Relaxed structures from a DFT study of these cases:
- B in place of one Pt atom in the top plane of the Pt(111) surface
- B in place of one Pt atom 2.3 Å below the Pt(111) surface
- B in place of one Pt atom 4.6 Å below the Pt(111) surface

They can include metastable forms, forms that only their symmetry keeps from distorting, and reference structures, such as a clean host or a free molecule. Many lattices were held, and may come from another functional. Learned potentials proposed many of the starting structures, and made any amorphous part.

A slab (1 B and 41 Pt atoms), relaxed in rev-vdW-DF2 with the first 14 atoms held:
42
Lattice="7.3901 0 0 -3.695 6.4 0 0 0 24.9" pbc="T T F"
Pt 4.223 0.61 5.5
Pt -0.528 1.524 5.5
Pt 2.111 2.438 5.5
Pt 4.751 3.352 5.5
Pt 0 4.267 5.5
Pt 2.639 5.181 5.5
Pt -2.112 6.095 5.5
Pt 5.807 0.305 7.781
Pt 1.056 1.219 7.781
Pt 3.695 2.133 7.781
Pt -1.056 3.048 7.781
Pt 1.584 3.962 7.781
Pt 4.223 4.876 7.781
Pt -0.528 5.79 7.781
Pt 0.002 0 10.038
Pt 0.536 2.75 10.05
Pt 2.647 0.91 10.051
Pt 5.282 1.833 10.054
Pt 3.167 3.659 10.059
Pt -1.578 4.573 10.057
Pt 1.059 5.49 10.071
Pt 4.23 0.609 12.347
Pt -0.519 1.517 12.303
Pt 2.111 2.443 12.325
Pt 4.753 3.359 12.322
Pt 2.644 5.188 12.34
Pt -2.099 6.091 12.319
Pt 0.011 4.269 12.353
Pt 5.796 0.271 14.65
Pt 1.044 1.214 14.587
Pt 3.685 2.122 14.596
Pt -1.088 2.999 14.603
Pt 4.232 4.875 14.612
Pt 1.606 3.971 14.683
Pt -0.512 5.811 14.683
B 0.005 4.269 16.014
Pt 2.618 0.896 16.906
Pt 5.24 1.763 16.886
Pt 3.153 3.58 16.899
Pt 3.647 6.351 16.866
Pt 0.512 2.625 17.1
Pt -1.701 4.57 17.095

A slab (1 B and 41 Pt atoms), relaxed in rev-vdW-DF2 with the first 14 atoms held:
42
Lattice="7.3901 0 0 -3.695 6.4 0 0 0 24.9" pbc="T T F"
Pt 4.223 0.61 5.5
Pt -0.528 1.524 5.5
Pt 2.111 2.438 5.5
Pt 4.751 3.352 5.5
Pt 0 4.267 5.5
Pt 2.639 5.181 5.5
Pt -2.112 6.095 5.5
Pt 5.807 0.305 7.781
Pt 1.056 1.219 7.781
Pt 3.695 2.133 7.781
Pt -1.056 3.048 7.781
Pt 1.584 3.962 7.781
Pt 4.223 4.876 7.781
Pt -0.528 5.79 7.781
Pt 2.63 0.901 10.036
Pt 0.525 2.732 10.048
Pt 3.158 3.639 10.05
Pt -1.595 4.56 10.045
Pt 5.281 1.817 10.076
Pt 1.047 5.479 10.07
Pt 3.676 6.393 10.067
Pt 2.104 2.413 12.318
Pt 4.744 3.361 12.319
Pt -0.006 4.243 12.313
Pt -2.11 6.089 12.303
Pt 4.252 0.609 12.353
Pt -0.557 1.478 12.383
Pt 2.619 5.201 12.354
Pt 1.045 1.245 14.59
Pt 3.822 2.172 14.58
Pt -1.008 3.047 14.583
Pt 1.63 3.98 14.559
Pt 4.223 4.954 14.573
Pt -0.524 5.894 14.553
Pt 5.557 0.025 15.709
B 0.642 4.944 16.305
Pt 2.878 1.243 16.898
Pt 3.329 3.94 16.872
Pt -1.325 4.87 16.95
Pt 0.391 0.229 17.007
Pt 5.432 2.26 17.016
Pt 0.701 2.946 16.951

A slab (1 B and 41 Pt atoms), relaxed in rev-vdW-DF2 with the first 14 atoms held:
42
Lattice="7.3901 0 0 -3.695 6.4 0 0 0 24.9" pbc="T T F"
Pt 4.223 0.61 5.5
Pt -0.528 1.524 5.5
Pt 2.111 2.438 5.5
Pt 4.751 3.352 5.5
Pt 0 4.267 5.5
Pt 2.639 5.181 5.5
Pt -2.112 6.095 5.5
Pt 5.807 0.305 7.781
Pt 1.056 1.219 7.781
Pt 3.695 2.133 7.781
Pt -1.056 3.048 7.781
Pt 1.584 3.962 7.781
Pt 4.223 4.876 7.781
Pt -0.528 5.79 7.781
Pt 2.646 0.911 10.05
Pt 5.28 1.82 10.045
Pt 0.524 2.739 10.042
Pt 1.062 5.486 10.036
Pt 3.169 3.657 10.075
Pt -1.585 4.57 10.075
Pt -3.683 6.386 10.071
Pt 4.231 0.601 12.32
Pt -0.538 1.527 12.305
Pt 2.092 2.422 12.305
Pt 0.026 4.278 12.302
Pt 4.732 3.377 12.356
Pt 2.689 5.179 12.372
Pt -2.126 6.053 12.38
Pt -1.069 3.081 14.55
Pt 5.856 0.316 14.576
Pt 1.049 1.165 14.561
Pt 3.629 2.159 14.553
Pt 1.624 4.024 14.566
Pt -0.55 5.766 14.578
B 4.709 3.42 15.811
Pt 0.507 2.806 16.825
Pt 1.021 5.573 16.848
Pt -0.025 0.086 16.852
Pt 2.589 0.995 16.867
Pt 3.075 3.796 16.983
Pt -1.6 4.72 16.976
Pt 5.265 1.837 17.055

A slab (1 B and 41 Pt atoms), relaxed in rev-vdW-DF2 with the first 14 atoms held:
42
Lattice="7.3901 0 0 -3.695 6.4 0 0 0 24.9" pbc="T T F"
Pt 4.223 0.61 5.5
Pt -0.528 1.524 5.5
Pt 2.111 2.438 5.5
Pt 4.751 3.352 5.5
Pt 0 4.267 5.5
Pt 2.639 5.181 5.5
Pt -2.112 6.095 5.5
Pt 5.807 0.305 7.781
Pt 1.056 1.219 7.781
Pt 3.695 2.133 7.781
Pt -1.056 3.048 7.781
Pt 1.584 3.962 7.781
Pt 4.223 4.876 7.781
Pt -0.528 5.79 7.781
Pt 2.645 0.913 10.052
Pt 5.273 1.809 10.05
Pt 0.538 2.741 10.054
Pt 3.174 3.648 10.062
Pt -1.582 4.55 10.066
Pt 1.046 5.488 10.058
Pt -3.689 6.39 10.066
Pt -0.555 1.591 12.321
Pt 2.108 2.42 12.348
Pt 2.621 5.131 12.349
Pt -2.063 6.047 12.347
Pt 4.221 0.629 12.38
Pt 4.722 3.377 12.372
Pt 0.011 4.269 12.353
B 3.722 6.338 13.595
Pt 3.67 2.272 14.625
Pt -1.148 3.142 14.618
Pt 1.561 4.059 14.622
Pt -0.57 5.808 14.635
Pt 5.773 0.373 14.714
Pt 1.113 1.273 14.7
Pt 3.149 3.805 16.827
Pt -1.664 4.687 16.845
Pt -0.017 0.085 16.92
Pt 5.232 1.965 16.94
Pt 0.479 2.862 16.901
Pt 2.627 1.011 16.95
Pt 1.021 5.58 16.955

A slab (1 B and 41 Pt atoms), relaxed in rev-vdW-DF2 with the first 14 atoms held:
42
Lattice="7.3901 0 0 -3.695 6.4 0 0 0 24.9" pbc="T T F"
Pt 4.223 0.61 5.5
Pt -0.528 1.524 5.5
Pt 2.111 2.438 5.5
Pt 4.751 3.352 5.5
Pt 0 4.267 5.5
Pt 2.639 5.181 5.5
Pt -2.112 6.095 5.5
Pt 5.807 0.305 7.781
Pt 1.056 1.219 7.781
Pt 3.695 2.133 7.781
Pt -1.056 3.048 7.781
Pt 1.584 3.962 7.781
Pt 4.223 4.876 7.781
Pt -0.528 5.79 7.781
Pt -0.02 0.063 10.059
Pt 2.645 0.913 10.075
Pt 5.264 1.861 10.096
Pt 0.537 2.754 10.086
Pt 3.153 3.613 10.071
Pt -1.537 4.534 10.068
Pt 1.051 5.514 10.093
B 4.262 4.789 11.335
Pt 4.218 0.752 12.347
Pt -0.606 1.621 12.356
Pt 2.097 2.526 12.356
Pt -0.057 4.295 12.365
Pt 2.591 5.232 12.426
Pt -2.061 6.167 12.417
Pt 3.69 2.249 14.545
Pt 5.795 0.392 14.632
Pt 1.027 1.31 14.625
Pt -1.122 3.136 14.559
Pt 1.533 4.025 14.641
Pt 4.217 4.934 14.597
Pt -0.519 5.891 14.632
Pt -0.027 0.11 16.935
Pt 2.606 0.989 16.923
Pt 5.252 1.931 16.885
Pt 0.523 2.826 16.94
Pt 3.156 3.738 16.886
Pt -1.604 4.652 16.89
Pt 1.038 5.574 16.93

A slab (1 B and 41 Pt atoms), relaxed in rev-vdW-DF2 with the first 14 atoms held:
42
Lattice="7.3901 0 0 -3.695 6.4 0 0 0 24.9" pbc="T T F"
Pt 4.223 0.61 5.5
Pt -0.528 1.524 5.5
Pt 2.111 2.438 5.5
Pt 4.751 3.352 5.5
Pt 0 4.267 5.5
Pt 2.639 5.181 5.5
Pt -2.112 6.095 5.5
Pt 5.807 0.305 7.781
Pt 1.056 1.219 7.781
Pt 3.695 2.133 7.781
Pt -1.056 3.048 7.781
Pt 1.584 3.962 7.781
Pt 4.223 4.876 7.781
Pt -0.528 5.79 7.781
Pt 7.369 0.011 10.036
Pt 2.656 0.921 10.041
Pt 0.551 2.73 10.039
Pt 5.265 1.876 10.097
Pt 3.208 3.665 10.102
Pt -1.597 4.547 10.059
Pt 1.063 5.501 10.056
Pt 0.02 4.202 12.25
Pt -2.138 6.103 12.243
Pt 4.214 0.674 12.314
Pt -0.59 1.526 12.307
Pt 2.172 2.463 12.31
Pt 2.661 5.175 12.311
B -1.705 4.431 13.359
Pt 5.752 0.232 14.58
Pt 1.013 1.17 14.571
Pt 3.64 2.095 14.559
Pt -1.129 2.916 14.603
Pt 1.513 3.885 14.587
Pt 4.106 4.807 14.6
Pt -0.547 5.773 14.612
Pt 2.518 0.797 16.924
Pt 5.168 1.715 16.897
Pt 0.452 2.641 16.93
Pt 3.077 3.537 16.901
Pt -1.681 4.464 16.9
Pt 0.969 5.374 16.91
Pt 3.593 6.319 16.924
